Relaxed surfaces of UTaO5F (P-1)

Miller indices refer to the conventional cell with roughly a = 9.7 Å, b = 6.5 Å, c = 7.6 Å, alpha = 90.0°, beta = 101.2°, gamma = 96.2°. A slab's termination, or an adsorbate's site, needn't be the most stable one. Unless it was free, the lattice is the bulk crystal's, which may come from another functional.

A (100) slab (8 F, 40 O, 8 Ta and 8 U atoms), relaxed in r2SCAN+rVV10:
64
Lattice="6.4755 0 0 0.003 7.5837 0 0 0 32.6647" pbc="T T F"
F 3.828 2.862 7.697
F 3.81 6.655 7.7
O 0.934 0.966 7.939
O 0.221 4.741 7.941
Ta 3.807 2.867 9.545
Ta 3.829 6.659 9.549
O 5.763 6.93 9.649
U 0.858 0.959 9.693
O 3.35 0.966 9.719
O 1.873 3.139 9.66
U 0.301 4.755 9.695
O 4.286 4.757 9.714
O 1.921 6.356 9.736
O 5.714 2.563 9.753
O 0.769 0.928 11.56
O 0.393 4.776 11.564
O 3.631 2.901 11.677
O 4.002 6.681 11.686
O 5.157 1.282 13.478
O 1.059 2.886 13.466
U 3.54 2.891 13.544
O 2.475 5.085 13.527
O 2.522 0.709 13.606
O 5.108 4.51 13.578
O 0.127 6.678 13.584
U 4.101 6.683 13.557
Ta 0.591 0.993 13.693
Ta 0.57 4.768 13.696
O 3.455 2.891 15.296
O 4.2 6.693 15.31
F 0.547 1.11 15.538
F 0.562 4.657 15.542
F 2.812 0.878 17.127
F 2.8 4.914 17.123
O 5.637 2.878 17.355
O 6.382 6.68 17.369
Ta 2.768 0.995 18.972
Ta 2.792 4.803 18.968
O 0.837 1.278 19.058
O 3.234 2.893 19.081
U 5.736 2.888 19.108
O 0.887 4.486 19.138
O 4.729 5.061 19.086
U 6.297 6.68 19.121
O 4.677 0.706 19.187
O 2.303 6.685 19.199
O 5.835 2.891 20.979
O 6.207 6.67 20.988
O 2.589 1.059 21.104
O 2.969 4.795 21.101
O 0.009 1.022 22.946
O 1.44 3.216 22.929
O 4.123 7.008 22.912
U 2.501 1.029 22.972
O 4.074 2.641 23.015
U 3.061 4.817 22.97
O 5.551 4.814 22.951
O 1.488 6.432 23.005
Ta 6.008 2.913 23.116
Ta 6.03 6.704 23.119
O 2.424 1.022 24.726
O 3.141 4.831 24.724
F 6.027 2.916 24.965
F 6.009 6.709 24.968

A (100) slab (12 F, 60 O, 12 Ta and 12 U atoms), relaxed in r2SCAN+rVV10 with the first 36 atoms held:
96
Lattice="6.4755 0 0 0.003 7.5837 0 0 0 42.0752" pbc="T T F"
F 0.546 1.114 15.544
F 0.562 4.655 15.542
F 2.812 0.873 17.12
F 2.8 4.916 17.122
O 5.635 2.873 17.349
O 6.381 6.683 17.364
Ta 2.767 0.994 18.965
Ta 2.791 4.803 18.968
O 0.836 1.278 19.056
O 3.234 2.893 19.075
U 5.734 2.889 19.102
O 0.884 4.485 19.127
O 4.728 5.06 19.08
U 6.296 6.677 19.115
O 4.677 0.704 19.186
O 2.301 6.684 19.197
O 5.834 2.913 20.974
O 6.207 6.644 20.982
O 2.59 1.062 21.093
O 2.963 4.793 21.101
O 0.021 1.022 22.879
O 1.437 3.221 22.948
O 4.12 7.002 22.889
U 2.501 1.029 22.96
O 4.069 2.646 22.995
U 3.063 4.817 22.973
O 5.564 4.813 23
O 1.486 6.427 23.019
Ta 6.007 2.903 23.107
Ta 6.03 6.712 23.11
O 2.416 1.023 24.712
O 3.162 4.833 24.726
F 5.997 2.79 24.953
F 5.985 6.833 24.955
F 1.76 3.051 26.533
F 1.775 6.591 26.531
F 3.829 2.86 7.699
F 3.811 6.658 7.702
O 0.934 0.966 7.944
O 0.221 4.741 7.943
Ta 3.807 2.867 9.548
Ta 3.829 6.659 9.552
U 0.858 0.959 9.698
O 3.349 0.966 9.722
O 1.873 3.139 9.662
U 0.301 4.755 9.696
O 4.285 4.757 9.717
O 1.921 6.356 9.738
O 5.763 6.93 9.653
O 5.714 2.564 9.756
O 0.769 0.928 11.566
O 0.393 4.777 11.565
O 3.631 2.898 11.679
O 4.002 6.684 11.688
O 5.157 1.282 13.485
O 1.059 2.886 13.468
U 3.54 2.892 13.546
O 2.475 5.085 13.526
O 2.521 0.709 13.613
O 5.108 4.511 13.578
O 0.128 6.678 13.588
U 4.101 6.683 13.559
Ta 0.591 0.993 13.699
Ta 0.57 4.768 13.697
O 3.454 2.895 15.298
O 4.2 6.689 15.312
O 4.597 1.017 26.763
O 5.343 4.811 26.778
Ta 1.752 2.938 28.378
Ta 1.731 6.712 28.376
O 2.194 1.027 28.487
U 4.696 1.023 28.516
O 6.322 2.621 28.549
O 3.689 3.195 28.497
U 5.258 4.814 28.529
O 6.276 6.996 28.462
O 1.263 4.819 28.608
O 3.641 6.424 28.59
O 4.796 1.022 30.387
O 5.166 4.807 30.396
O 1.929 2.929 30.51
O 1.553 6.777 30.509
O 0.4 1.35 32.337
O 3.083 5.142 32.319
O 3.034 0.776 32.422
O 4.512 2.949 32.359
U 2.021 2.951 32.379
O 0.448 4.567 32.413
U 1.464 6.747 32.378
O 5.448 6.74 32.354
Ta 4.968 1.047 32.524
Ta 4.99 4.839 32.527
O 2.101 2.965 34.133
O 1.388 6.74 34.131
F 4.986 1.048 34.373
F 4.968 4.846 34.376
